Relaxed point defects in ZnH2C4O4 (C2/c)

Each is one defect in a periodic cell, named by the atoms that it adds and removes. Nearby atoms may have rearranged, and its site needn't be the most stable one. Unless it was free, the lattice is the bulk crystal's, which may come from another functional.

Al in place of one C atom (AlC31H16O32Zn8, atomic moments summing to 0.6 μB), loosely relaxed in r2SCAN:
88
Lattice="8.2414 -5.2958 -0.0401 8.2414 5.2958 -0.0401 -2.8073 0 10.9984" pbc="T T T"
C 9.774 -4.172 0.314
H 8.803 -3.693 0.266
C 9.902 1.252 0.29
H 8.968 1.801 0.303
C 14.129 -1.409 0.42
H 13.203 -0.845 0.373
C 5.732 -1.394 0.526
H 4.809 -0.828 0.563
O 11.095 -0.586 1.132
C 9.999 0.086 1.15
O 6.89 -3.293 1.308
O 2.795 -0.628 1.294
C 1.69 -0.007 1.299
C 5.815 -2.617 1.361
C 5.933 2.747 1.407
O 7.03 2.123 1.492
O 9.019 -0.288 1.894
O 4.834 -2.95 2.095
O 0.726 -0.339 2.06
O 4.89 2.433 2.063
Zn 11.612 -1.758 2.584
Zn 7.481 -4.571 2.665
Zn 3.342 -1.858 2.712
Zn 7.54 0.676 2.686
O 10.158 -2.929 3.198
O 10.177 2.303 3.339
O 5.972 -0.303 3.36
O 14.27 -0.291 3.397
C 9.215 -2.717 4.024
O 12.15 -0.559 4.046
O 8.163 -3.424 4.08
O 3.9 -0.627 4.126
C 4.994 0.02 4.114
C 13.257 0.065 4.09
C 9.206 2.504 4.133
O 8.22 1.694 4.194
C 5.119 -4.074 5.045
C 9.326 -1.614 5.001
C 5.126 1.164 5.042
H 6.088 -3.592 5.118
H 10.266 -1.079 5.055
H 6.107 1.619 5.083
C 9.174 3.627 5.072
H 1.785 -0.992 5.188
H 7.112 3.285 5.457
H 11.342 1.146 5.575
H 7.34 -1.758 5.728
C 12.286 1.661 5.698
C 8.3 -1.257 5.78
H 3.143 1.14 5.814
C 4.114 1.622 5.793
C 8.011 3.805 5.753
O 5.438 3.359 6.648
C 4.054 -2.513 6.663
C 4.319 2.754 6.729
C 8.449 -0.161 6.751
O 9.601 0.38 6.816
O 5.072 -1.814 6.851
O -0.322 -0.772 6.917
O 2.905 -2.308 7.326
Al 1.432 -1.119 7.537
O 7.476 0.227 7.466
O 2.093 0.387 7.465
O 3.437 3.117 7.562
Zn 6.216 4.386 8.057
Zn 10.269 1.41 8.239
Zn 5.998 -0.759 8.262
Zn 2.161 1.933 8.463
O 8.802 -2.312 8.844
O 13.124 0.278 8.795
O 9.145 2.982 8.793
O 4.764 0.48 9.069
O 6.68 -2.075 9.516
C 7.819 -2.638 9.584
C 12.223 0 9.65
C 8.073 2.77 9.618
O 7.092 3.578 9.575
O 11.139 0.671 9.712
C 3.861 0.258 9.948
O 2.893 1.052 10.124
H 9.057 1.087 10.513
C 8.134 1.655 10.478
C -0.26 1.558 10.6
H 4.874 -1.532 10.744
H 0.719 1.096 10.674
H 5.044 3.645 10.689
C 4.114 4.2 10.664
C 3.949 -0.967 10.777

Al in place of one C atom (AlC31H16O32Zn8, charge +2, atomic moments summing to 0.6 μB), loosely relaxed in r2SCAN:
88
Lattice="8.2414 -5.2958 -0.0401 8.2414 5.2958 -0.0401 -2.8073 0 10.9984" pbc="T T T"
H 10.025 -3.525 0.323
H 13.054 -0.94 0.329
C 5.742 -1.457 0.412
C 13.994 -1.48 0.38
C 9.833 1.203 0.373
H 4.792 -0.938 0.463
H 8.969 1.842 0.515
O 7.02 -3.284 1.205
O 11.009 -0.676 1.187
C 5.931 -2.631 1.292
C 9.94 0.007 1.255
O 2.657 -0.939 1.424
C 1.487 -0.537 1.44
O 6.937 2.026 1.388
C 5.844 2.665 1.371
O 5.01 -2.98 2.107
O 8.998 -0.277 2.054
O 4.851 2.366 2.102
O 0.609 -0.506 2.315
Zn 11.576 -1.857 2.63
Zn 7.506 -4.429 2.683
Zn 7.525 0.773 2.768
Zn 3.539 -2.003 2.869
O 10.118 -2.959 3.284
O 14.296 -0.291 3.266
O 6.074 -0.357 3.408
O 10.232 2.301 3.476
O 12.217 -0.597 4.039
C 13.334 -0.014 4.033
C 9.196 -2.659 4.105
O 8.107 -3.321 4.166
C 5.127 -0.098 4.212
O 8.149 1.958 4.203
C 9.241 2.598 4.216
O 4.086 -0.827 4.296
C 9.378 -1.524 5.038
H 6.067 1.724 4.997
C 5.297 -4.206 5.092
H 6.252 -3.678 5.079
H 10.348 -1.043 5.052
C 5.195 1.087 5.09
C 1.109 -1.56 5.219
H 2.048 -1.017 5.251
H 7.411 -1.545 5.788
C 8.385 -1.074 5.81
H 11.566 1.028 5.829
C 4.212 1.399 5.942
C 12.548 1.504 5.887
H 7.397 3.506 5.931
C 8.323 4.068 5.973
H 3.337 0.77 6.055
O 5.296 3.394 6.52
C 8.565 0.062 6.741
C 4.268 2.653 6.706
C 4.458 -2.592 6.836
O 5.557 -1.981 6.813
O 9.703 0.643 6.763
C 0.181 -0.145 6.995
Zn 13.599 -0.106 7.026
O 1.216 0.499 7.168
O 7.604 0.443 7.478
O 3.327 3.024 7.469
O 3.475 -2.28 7.57
O -0.935 0.097 7.712
Zn 10.268 1.868 8.132
Zn 6.126 -0.625 8.177
Zn 1.978 1.948 8.38
O 8.71 -2.249 8.742
O 4.618 0.417 8.826
O 13.384 0.21 9.02
O 8.986 3.04 8.981
O 11.197 0.587 9.381
C 7.75 -2.55 9.536
Al -1.306 0.026 9.545
O 6.693 -1.842 9.573
C 12.216 -0.045 9.662
C 3.721 0.12 9.682
C 8.001 2.743 9.715
O 2.644 0.791 9.781
O 7.034 3.589 9.847
H 8.826 0.828 10.343
C 7.793 -3.738 10.416
C 7.978 1.493 10.476
H 4.856 -1.556 10.554
C 3.906 -1.033 10.592
H 0.569 1.261 10.723
C 4.006 4.163 10.677
H 4.926 3.598 10.756

Li in place of one Zn atom (C32H16LiO32Zn7, charge +1), loosely relaxed in r2SCAN:
88
Lattice="8.2414 -5.2958 -0.0401 8.2414 5.2958 -0.0401 -2.8073 0 10.9984" pbc="T T T"
H 8.845 -4.15 0.108
H 7.948 -1.24 0.114
H 12.843 -0.923 0.115
H 4.884 -1.593 0.211
C 13.817 -1.383 0.217
C 1.619 0.799 0.294
C 9.801 1.341 0.36
C 5.926 -1.727 0.483
H 8.93 1.979 0.457
O 10.978 -0.512 1.207
C 5.718 2.815 1.234
O 2.996 -0.826 1.319
C 1.825 -0.293 1.273
C 9.929 0.195 1.279
O 6.905 2.387 1.443
C 6.135 -2.475 1.722
O 4.71 2.35 1.845
O 7.443 -2.748 1.981
O 0.877 -0.618 2.025
O 8.983 -0.079 2.094
O 5.247 -2.805 2.506
Zn 11.549 -1.814 2.531
Zn 7.54 1.042 2.714
Li 7.534 4.094 2.691
O 9.832 -2.811 2.921
Zn 3.527 -1.81 2.886
O 6.093 -0.077 3.326
O 7.638 -2.748 3.447
O 14.203 -0.612 3.38
O 10.365 2.355 3.569
C 8.946 -2.477 3.706
O 8.174 2.378 3.99
O 12.087 -0.828 4.094
C 13.256 -0.291 4.136
C 5.147 0.198 4.139
O 4.095 -0.504 4.208
C 9.358 2.815 4.188
C 9.155 -1.726 4.941
H 6.152 1.978 4.967
C 13.462 0.8 5.117
C 5.278 1.343 5.061
H 10.198 -1.595 5.216
C 1.26 -1.382 5.202
H 6.236 -4.147 5.298
H 7.135 -1.234 5.306
H 2.235 -0.923 5.305
C 8.171 -1.082 5.582
H 11.432 1.016 5.582
C 12.438 1.383 5.742
H 7.494 3.862 5.819
C 0.224 -0.961 5.936
C 4.362 1.588 6.003
H 3.492 0.951 6.108
O 9.531 0.528 6.631
C 4.376 -2.782 6.714
C 8.434 -0.106 6.682
O 5.52 -2.23 6.762
O 5.538 3.452 6.823
C 0.373 0.146 6.91
O 1.49 0.746 6.943
C 4.504 2.727 6.938
O 3.389 -2.385 7.416
O 7.546 0.093 7.559
O -0.608 0.479 7.645
O 3.602 2.951 7.808
Zn 10.132 1.826 7.986
Zn 6.137 -1.099 8.207
Zn 6.137 4.7 8.21
Zn 2.143 1.823 8.436
O 8.674 2.954 8.616
O 12.88 0.478 8.774
O 4.726 0.087 8.859
O 8.887 -2.383 8.999
C 11.898 0.145 9.509
O 10.783 0.747 9.478
C 7.77 2.728 9.484
O 6.737 3.454 9.6
C 7.9 -2.78 9.701
O 6.757 -2.226 9.652
C 3.839 -0.11 9.738
O 2.743 0.524 9.791
H 8.777 0.947 10.306
C 7.909 1.586 10.416
C 12.045 -0.964 10.48
H 4.775 3.855 10.594
C -0.162 1.385 10.672
C 4.105 -1.086 10.839
H 0.843 1.02 10.834

Li in place of one Zn atom (C32H16LiO32Zn7, charge +3, atomic moments summing to 1.7 μB), loosely relaxed in r2SCAN:
88
Lattice="8.2414 -5.2958 -0.0401 8.2414 5.2958 -0.0401 -2.8073 0 10.9984" pbc="T T T"
C 13.773 -1.587 0.223
H 12.846 -1.026 0.22
C 5.738 -1.545 0.394
H 4.766 -1.07 0.441
C 9.752 1.196 0.392
H 8.806 1.725 0.396
C 1.875 -0.168 0.603
O 7.078 -3.343 1.161
C 5.654 2.583 1.221
C 5.991 -2.727 1.258
O 2.297 -0.977 1.29
O 10.989 -0.621 1.264
C 9.889 0.034 1.292
O 6.772 2.008 1.329
O 4.644 2.233 1.943
O 8.934 -0.308 2.048
O 5.067 -3.107 2.083
Zn 11.262 -2.157 2.337
O 8.109 4.588 2.485
Li 8.114 -3.779 2.595
Zn 7.515 0.841 2.716
O 6.929 4.627 2.8
Zn 3.799 -2.187 3.09
O 9.914 -3.02 3.322
O 6.111 -0.327 3.375
O 10.378 2.248 3.481
O 12.784 -0.839 4.01
C 5.154 0.019 4.126
O 8.249 2.028 4.091
O 4.052 -0.633 4.154
C 9.37 2.601 4.2
C 9.077 -2.661 4.272
O 8.01 -3.301 4.41
C 13.186 0.019 4.644
C 5.288 1.186 5.019
H 6.236 1.713 5.01
C 9.379 -1.495 5.12
H 10.354 -1.03 5.059
C 1.26 -1.57 5.199
H 2.199 -1.03 5.216
H 6.283 -3.703 5.291
C 5.303 -4.185 5.432
C 4.298 1.576 5.829
H 7.453 -1.5 5.934
C 8.419 -1.008 5.913
H 3.355 1.04 5.853
H 7.55 3.56 5.946
C 8.489 4.102 5.951
C 4.306 -3.773 6.264
H 11.609 0.971 6.285
C 4.452 2.729 6.741
O 5.527 3.418 6.666
C 8.596 0.159 6.804
O 9.694 0.797 6.766
O 5.501 -1.867 6.915
C 0.378 -0.032 6.909
O 1.463 0.611 6.891
C 4.426 -2.506 7.063
O 3.522 3.034 7.546
O 7.65 0.497 7.586
O -0.609 0.297 7.664
O 3.443 -2.176 7.776
Zn 6.158 -0.535 8.243
Zn 2.126 1.888 8.2
Zn 6.11 4.486 8.191
Zn 10.198 1.95 8.282
O 8.867 -2.215 8.664
O 12.857 0.29 8.78
O 4.664 0.461 8.932
O 8.759 3.064 8.912
C 7.868 -2.579 9.339
O 6.796 -1.94 9.503
C 11.868 -0.038 9.53
O 10.797 0.629 9.574
C 3.71 0.102 9.695
O 2.599 0.722 9.711
C 7.804 2.726 9.672
O 6.718 3.405 9.714
H 0.685 0.88 10.078
C -0.267 1.409 10.11
H 4.664 3.515 10.455
C 3.736 4.075 10.463
H 4.853 -1.553 10.568
C 3.888 -1.062 10.593
H 8.886 1.035 10.573
C 7.944 1.572 10.583
H 5.953 -3.905 10.926
C -1.293 0.938 10.875

Li in place of one Zn atom (C32H16LiO32Zn7, charge +2, atomic moments summing to 2.6 μB), loosely relaxed in r2SCAN:
88
Lattice="8.2414 -5.2958 -0.0401 8.2414 5.2958 -0.0401 -2.8073 0 10.9984" pbc="T T T"
C 9.805 -4.185 0.322
H 8.829 -3.71 0.322
C 5.679 -1.503 0.341
C 13.943 -1.519 0.322
H 4.726 -0.987 0.298
H 12.985 -1.013 0.301
C 9.791 1.11 0.329
H 8.84 1.629 0.319
O 11.014 -0.705 1.227
C 5.776 -2.634 1.267
O 2.868 -0.638 1.309
C 1.74 -0.035 1.311
C 9.936 -0.026 1.266
O 6.931 1.982 1.273
C 5.857 2.657 1.317
O 6.798 -3.361 1.376
O 4.782 -2.955 2.012
O 0.771 -0.317 2.048
O 8.998 -0.308 2.075
O 4.923 2.394 2.143
Li 7.536 -4.605 2.709
Zn 11.683 -1.813 2.657
Zn 7.539 0.814 2.709
Zn 3.399 -1.809 2.769
O 6.077 -0.307 3.336
O 10.152 2.395 3.266
O 10.274 -2.949 3.384
O 14.289 -0.321 3.353
O 8.275 -3.375 4.058
C 9.291 -2.638 4.147
O 12.216 -0.658 4.134
C 13.339 -0.039 4.115
C 9.226 2.651 4.104
O 4.064 -0.693 4.196
C 5.145 -0.019 4.15
O 8.156 1.971 4.153
C 5.265 -4.192 5.099
H 6.245 -3.723 5.108
C 1.146 -1.526 5.099
C 9.397 -1.505 5.071
H 2.11 -1.031 5.132
H 10.355 -0.996 5.114
C 5.292 1.112 5.091
H 6.248 1.622 5.112
H 7.41 -1.607 5.798
C 8.372 -1.108 5.829
H 3.323 1.016 5.841
H 11.528 1.043 5.791
C 12.497 1.528 5.82
H 7.414 3.69 5.801
C 8.379 4.183 5.833
C 4.282 1.523 5.865
C 4.421 -2.633 6.807
O 5.517 -1.999 6.782
C 0.302 0.01 6.819
C 8.53 0.019 6.783
O 1.384 0.677 6.789
O 9.621 0.668 6.751
C 4.419 2.659 6.801
O 5.498 3.332 6.768
O 3.463 -2.343 7.589
O -0.637 0.299 7.628
O 7.59 0.301 7.589
O 3.476 2.951 7.602
Zn 6.135 -0.815 8.204
Zn 2.023 1.832 8.223
Zn 10.25 1.829 8.19
Zn 6.141 4.481 8.209
O 8.807 -2.352 8.832
O 4.684 0.305 8.824
O 12.923 0.301 8.789
O 8.798 2.945 8.82
C 7.844 -2.637 9.61
O 6.749 -2.002 9.625
C 3.743 0.022 9.627
C 11.98 0.01 9.592
O 10.894 0.67 9.617
C 7.849 2.65 9.612
O 6.767 3.318 9.642
O 2.652 0.671 9.656
C 7.99 1.507 10.543
H 4.854 -1.616 10.605
C 3.896 -1.109 10.578
H 0.733 1.03 10.619
H 8.944 0.991 10.554
C -0.233 1.52 10.595
H 4.855 3.675 10.598
C 3.897 4.18 10.576

V in place of one C atom (C31H16O32VZn8, charge +1), loosely relaxed in r2SCAN:
88
Lattice="8.2414 -5.2958 -0.0401 8.2414 5.2958 -0.0401 -2.8073 0 10.9984" pbc="T T T"
H 8.764 1.66 0.238
H 8.856 -3.721 0.313
C 13.871 -1.488 0.331
H 12.904 -0.998 0.285
C 9.734 1.177 0.255
C 1.577 1.078 0.387
C 5.774 -1.523 0.475
H 4.815 -1.018 0.451
O 11.003 -0.613 1.142
C 9.89 0.005 1.15
O 2.836 -0.684 1.319
C 1.749 -0.037 1.348
O 6.877 2.041 1.318
C 5.774 2.665 1.309
C 5.929 -2.636 1.432
O 7.071 -3.201 1.503
O 8.925 -0.371 1.887
O 4.944 -3 2.145
O 4.797 2.345 2.064
O 0.819 -0.325 2.178
Zn 11.584 -1.788 2.565
Zn 7.477 0.707 2.599
Zn 7.52 -4.628 2.696
Zn 3.45 -1.889 2.731
O 10.298 2.148 3.2
O 10.106 -2.919 3.328
O 6.051 -0.374 3.345
O 14.296 -0.333 3.385
O 12.17 -0.596 4.007
C 13.261 0.046 4.038
C 9.358 2.367 4.026
O 3.99 -0.624 4.143
C 5.107 -0.02 4.126
O 8.301 1.672 4.086
C 9.333 -2.744 4.282
O 8.358 -3.639 4.499
C 5.113 -4.054 4.941
H 6.004 -3.444 4.855
C 9.464 3.533 4.945
H 2.189 -1.271 5.049
H 6.291 1.598 5.022
C 5.318 1.12 5.054
C 9.432 -1.594 5.179
H 10.368 -1.044 5.153
H 7.413 3.496 5.481
C 8.367 4.016 5.538
C 12.418 1.572 5.792
H 7.451 -1.686 5.936
C 8.414 -1.183 5.944
H 3.412 1.027 5.933
H 11.508 0.99 5.883
C 4.367 1.538 5.894
V 0.115 0.592 6.166
O 5.454 -1.944 6.719
C 4.357 -2.587 6.768
C 8.541 -0.004 6.848
O 9.633 0.636 6.829
C 4.556 2.677 6.823
O 5.629 3.348 6.754
O 1.555 0.847 6.915
O 7.121 -4.664 7.216
O 3.431 -2.29 7.586
O 7.565 0.303 7.597
O 3.64 2.984 7.658
Zn 6.114 -0.85 8.202
Zn 10.204 1.914 8.212
Zn 6.052 4.6 8.206
Zn 2.236 1.921 8.435
O 8.842 -2.401 8.823
O 12.834 0.397 8.828
O 8.747 3.065 8.784
O 4.701 0.285 8.901
C 7.869 -2.701 9.595
O 6.761 -2.088 9.563
C 11.898 0.094 9.632
C 7.803 2.791 9.591
O 6.735 3.48 9.637
C 3.788 -0.006 9.733
O 10.805 0.739 9.67
O 2.709 0.664 9.81
H 8.903 1.142 10.544
C 7.94 1.638 10.514
C 12.072 -1.046 10.571
C -0.221 1.485 10.607
H 4.803 3.768 10.634
H 4.918 -1.643 10.676
C 3.961 -1.136 10.67
H 0.742 0.99 10.657

V in place of one C atom (C31H16O32VZn8, charge -1), loosely relaxed in r2SCAN:
88
Lattice="8.2414 -5.2958 -0.0401 8.2414 5.2958 -0.0401 -2.8073 0 10.9984" pbc="T T T"
C 9.734 1.17 0.218
H 8.755 1.629 0.181
C 9.845 -4.14 0.339
H 8.891 -3.627 0.319
C 5.757 -1.486 0.409
C 13.874 -1.371 0.408
H 4.813 -0.954 0.416
H 12.918 -0.857 0.421
C 9.897 0.046 1.105
O 11.035 -0.554 1.162
O 6.956 -3.323 1.278
C 5.866 -2.669 1.293
O 2.821 -0.656 1.268
C 1.741 0.01 1.307
O 6.916 2.175 1.371
C 5.8 2.773 1.365
O 8.914 -0.375 1.826
O 4.89 -2.99 2.038
O 0.788 -0.289 2.096
O 4.813 2.419 2.091
Zn 11.577 -1.711 2.612
Zn 7.535 0.753 2.567
Zn 7.555 -4.509 2.716
Zn 3.366 -1.926 2.661
O 10.224 2.145 3.13
O 6.024 -0.32 3.192
O 10.182 -2.892 3.28
O 14.319 -0.279 3.343
O 3.996 -0.677 4.04
C 5.076 -0.014 3.985
O 8.152 -3.281 4.111
C 9.236 -2.621 4.087
O 12.23 -0.566 4.065
C 13.342 0.048 4.095
O 8.265 1.666 4.089
C 9.353 2.348 4.06
H 6.16 1.691 4.845
C 5.223 1.147 4.896
C 9.394 -1.509 5.049
C 5.25 -4.125 5.087
H 6.226 -3.66 5.147
H 10.352 -1.005 5.074
C 9.584 3.315 5.104
H 2.302 -1.478 5.154
C 4.254 1.519 5.743
H 7.428 -1.605 5.807
C 8.393 -1.113 5.84
H 3.324 0.968 5.815
H 11.506 1.126 5.765
C 12.476 1.604 5.807
H 7.673 3.065 5.905
C 8.627 3.577 6.037
C 4.43 2.674 6.646
O 5.503 3.346 6.577
C 4.403 -2.586 6.814
O 5.487 -1.921 6.773
C 8.552 0.001 6.798
O 9.676 0.588 6.85
O 1.929 0.328 7.39
O 7.578 0.344 7.542
O 3.52 3 7.483
V 0.525 -0.571 7.62
O 3.489 -2.324 7.662
O -0.901 0.341 7.75
Zn 5.832 4.524 8.099
Zn 6.136 -0.778 8.211
Zn 10.19 1.915 8.165
Zn 2.237 1.91 8.413
O 12.667 0.357 8.705
O 8.891 -2.339 8.823
O 4.74 0.367 8.912
O 8.791 3.233 8.861
O 6.629 3.399 9.511
C 7.915 -2.632 9.59
O 6.815 -2.001 9.568
C 11.807 0.128 9.614
C 7.754 2.801 9.606
O 10.749 0.828 9.709
C 3.862 0.137 9.804
O 2.874 0.915 9.987
H 8.936 1.256 10.541
C 7.952 1.698 10.474
C 12.027 -0.979 10.563
H 0.765 1.041 10.64
C -0.194 1.547 10.594
H 4.744 3.807 10.566
H 4.917 -1.595 10.654
C 3.974 -1.062 10.663

V in place of one C atom (C31H16O32VZn8, charge -3, atomic moments summing to 1.7 μB), loosely relaxed in r2SCAN:
88
Lattice="8.2414 -5.2958 -0.0401 8.2414 5.2958 -0.0401 -2.8073 0 10.9984" pbc="T T T"
H 8.844 1.801 0.143
C 11.286 -3.068 0.32
C 9.836 1.388 0.251
H 3.876 1.531 0.324
C 5.769 -1.558 0.412
C 14.042 -1.41 0.407
H 4.831 -1.015 0.454
H 13.141 -0.819 0.516
V 9.386 -3.269 0.936
C 10.018 0.287 1.186
C 5.981 -2.597 1.345
O 7.077 2.079 1.251
O 7.154 -3.209 1.404
O 11.191 -0.158 1.367
C 6.002 2.757 1.376
O 2.696 -0.524 1.488
C 1.583 0.103 1.649
O 8.999 -0.243 1.771
Zn 11.563 -1.954 2.15
O 5.049 -2.982 2.161
O 0.65 -0.472 2.347
O 5.145 2.48 2.27
Zn 3.491 -1.902 2.629
Zn 7.576 0.769 2.618
Zn 7.406 -4.607 2.803
O 9.734 -2.732 2.893
O 14.178 -0.409 3.255
O 6.147 -0.331 3.31
O 10.305 2.257 3.348
O 12.101 -0.819 3.937
C 9 -2.6 3.995
C 13.179 -0.172 4.023
C 5.191 -0.075 4.119
O 8.217 1.951 4.055
C 9.312 2.59 4.067
O 8.054 -3.448 4.231
O 4.14 -0.798 4.155
H 10.066 -0.869 4.672
C 9.23 -1.521 4.879
C 1.186 -1.553 5.029
C 13.378 0.897 5.035
C 5.279 1.069 5.03
H 6.194 1.646 5.002
H 6.131 -3.968 5.127
H 2.143 -1.048 5.062
H 7.449 3.653 5.695
C 8.406 4.16 5.739
H 11.417 0.952 5.795
C 4.269 1.429 5.842
C 12.419 1.363 5.84
H 3.351 0.859 5.877
C 8.39 -1.276 5.957
H 7.553 -1.94 6.127
C 0.275 0.003 6.717
O 9.556 0.614 6.721
C 4.366 2.587 6.739
O 5.427 3.298 6.663
O 1.388 0.605 6.802
C 4.4 -2.846 6.866
C 8.535 -0.178 6.853
O 5.573 -2.392 7.045
O -0.738 0.343 7.405
O 3.384 -2.393 7.488
O 3.426 2.866 7.552
O 7.667 0.064 7.786
Zn 6.025 4.569 8.02
Zn 10.149 1.806 8.123
Zn 1.947 1.781 8.291
Zn 6.242 -1.098 8.424
O 12.757 0.299 8.611
O 8.782 3.09 8.628
O 4.746 0.144 8.733
O 8.685 -2.525 8.946
C 11.897 0.022 9.515
C 7.857 2.86 9.486
O 6.746 3.482 9.462
C 3.784 -0.113 9.56
O 2.715 0.605 9.606
O 10.816 0.692 9.607
C 8.096 -2.512 10.094
O 6.862 -1.962 10.128
H 4.809 -1.789 10.424
H 4.808 3.658 10.385
C 3.905 -1.205 10.472
C 8.056 1.847 10.508
C 3.886 4.214 10.493
H 9.036 1.403 10.609
H 6.134 -4.506 10.908

V in place of one C atom (C31H16O32VZn8, charge -2, atomic moments summing to 3.7 μB), loosely relaxed in r2SCAN:
88
Lattice="8.2414 -5.2958 -0.0401 8.2414 5.2958 -0.0401 -2.8073 0 10.9984" pbc="T T T"
H 8.864 1.747 0.105
C 10.774 -2.982 0.324
C 13.991 -1.481 0.339
C 9.874 1.392 0.253
C 5.78 -1.59 0.4
H 13.07 -0.91 0.411
H 4.855 -1.043 0.537
H 1.292 0.054 0.517
H 3.284 1.542 0.515
V 9.067 -2.214 0.96
C 10.091 0.342 1.15
O 7.294 -3.224 1.277
C 6.065 -2.624 1.294
O 7.034 2.059 1.3
C 5.928 2.684 1.328
C 1.571 -0.467 1.443
O 11.261 -0.095 1.439
O 2.734 -0.952 1.465
O 9.019 -0.317 1.681
O 4.993 2.384 2.13
O 5.245 -3.059 2.196
Zn 11.555 -1.871 2.283
O 0.732 -0.529 2.39
Zn 7.644 0.761 2.643
Zn 7.506 -4.574 2.771
Zn 3.655 -2.101 2.795
O 9.78 -2.709 2.9
O 14.296 -0.437 3.24
O 6.181 -0.312 3.336
O 10.389 2.166 3.485
C 9.033 -2.549 3.995
O 12.237 -0.865 3.974
C 13.304 -0.196 4.018
C 5.221 -0.073 4.143
O 8.259 1.93 4.077
O 8.087 -3.407 4.204
O 4.185 -0.816 4.184
C 9.375 2.532 4.159
H 10.103 -0.829 4.695
C 9.245 -1.465 4.87
C 13.465 0.91 5.002
H 6.19 1.662 5.047
H 6.188 -3.891 5.065
C 1.236 -1.612 5.122
C 5.278 1.079 5.058
H 2.201 -1.124 5.185
H 7.473 3.635 5.716
H 11.513 0.853 5.811
C 12.49 1.326 5.816
C 8.435 4.13 5.787
C 8.367 -1.192 5.905
H 3.338 0.847 5.877
C 4.253 1.425 5.856
H 7.5 -1.825 6.034
C 0.28 -0.005 6.744
O 9.573 0.647 6.718
O 5.393 3.289 6.708
C 4.423 -2.834 6.803
C 8.505 -0.079 6.791
C 4.326 2.589 6.764
O 5.567 -2.294 6.913
O 1.391 0.595 6.855
O 3.41 -2.424 7.449
O -0.76 0.365 7.374
O 3.366 2.873 7.548
O 7.582 0.219 7.645
Zn 6.065 4.535 8.035
Zn 10.127 1.857 8.122
Zn 6.103 -0.892 8.218
Zn 1.881 1.806 8.335
O 4.562 0.224 8.656
O 12.871 0.337 8.726
O 8.82 3.172 8.653
O 8.617 -2.472 9.001
C 3.668 -0.069 9.544
C 11.917 0.01 9.506
O 10.825 0.649 9.543
C 7.91 2.918 9.537
O 6.799 3.576 9.541
O 2.636 0.684 9.719
O 6.724 -1.699 9.927
C 7.861 -2.423 10.031
H 4.644 -1.885 10.112
C 3.825 -1.228 10.368
H 4.791 3.604 10.383
C 8.113 1.907 10.517
C 3.861 4.157 10.47
H 9.096 1.471 10.621

V in place of one C atom (C31H16O32VZn8, atomic moments summing to 0.8 μB), relaxed in r2SCAN:
88
Lattice="8.2414 -5.2958 -0.0401 8.2414 5.2958 -0.0401 -2.8073 0 10.9984" pbc="T T T"
C 9.749 1.194 0.223
H 8.767 1.649 0.175
C 9.834 -4.155 0.323
H 8.879 -3.641 0.305
C 5.755 -1.49 0.414
C 13.889 -1.379 0.418
H 4.816 -0.948 0.423
H 12.935 -0.864 0.432
C 9.911 0.045 1.146
O 2.798 -0.699 1.216
O 11.043 -0.53 1.203
O 6.954 -3.322 1.291
C 5.861 -2.675 1.298
C 1.731 -0.012 1.285
O 6.933 2.159 1.357
C 5.818 2.757 1.363
O 8.913 -0.353 1.826
O 4.875 -3.003 2.03
O 0.793 -0.298 2.094
O 4.837 2.398 2.091
Zn 11.611 -1.746 2.632
Zn 7.481 0.734 2.57
Zn 7.576 -4.502 2.727
Zn 3.375 -1.914 2.65
O 10.204 2.166 3.106
O 5.992 -0.336 3.206
O 10.171 -2.879 3.271
O 14.327 -0.282 3.332
O 3.959 -0.666 4.045
C 5.046 -0.017 3.997
C 9.329 2.351 4.024
O 8.16 -3.287 4.136
C 9.238 -2.619 4.098
O 12.24 -0.562 4.059
C 13.356 0.042 4.087
O 8.259 1.661 4.071
C 5.21 1.143 4.907
H 6.152 1.678 4.859
C 5.272 -4.133 5.089
C 9.403 -1.511 5.066
H 2.259 -1.446 5.133
H 10.361 -1.005 5.087
C 9.542 3.344 5.076
H 6.251 -3.675 5.158
H 11.52 1.137 5.737
C 4.253 -3.687 5.833
H 7.443 -1.616 5.836
H 3.309 0.983 5.821
C 4.245 1.526 5.751
C 8.406 -1.12 5.865
H 7.635 3.073 5.857
C 8.578 3.607 5.979
O 5.513 3.339 6.58
C 4.433 2.675 6.662
C 4.418 -2.576 6.801
O 5.5 -1.915 6.766
C 8.569 0 6.819
O 9.694 0.588 6.852
O 1.917 0.347 7.37
O 3.538 3.005 7.509
O 3.493 -2.309 7.637
V 0.5 -0.53 7.596
O 7.6 0.352 7.565
O -0.924 0.367 7.765
Zn 5.801 4.562 8.058
Zn 6.14 -0.774 8.21
Zn 10.258 1.877 8.168
Zn 2.233 1.929 8.426
O 12.666 0.378 8.734
O 8.895 -2.325 8.841
O 8.786 3.184 8.83
O 4.765 0.383 8.944
O 6.634 3.345 9.453
C 7.914 -2.621 9.601
O 6.822 -1.977 9.589
C 11.814 0.136 9.645
C 7.748 2.786 9.552
O 10.751 0.826 9.745
C 3.865 0.135 9.811
O 2.869 0.905 9.981
H 8.936 1.229 10.548
C 7.951 1.671 10.48
H 4.908 -1.612 10.649
C 12.044 -0.973 10.587
H 0.758 1.039 10.638
C -0.201 1.545 10.591
H 4.76 3.815 10.588
C 3.97 -1.07 10.662
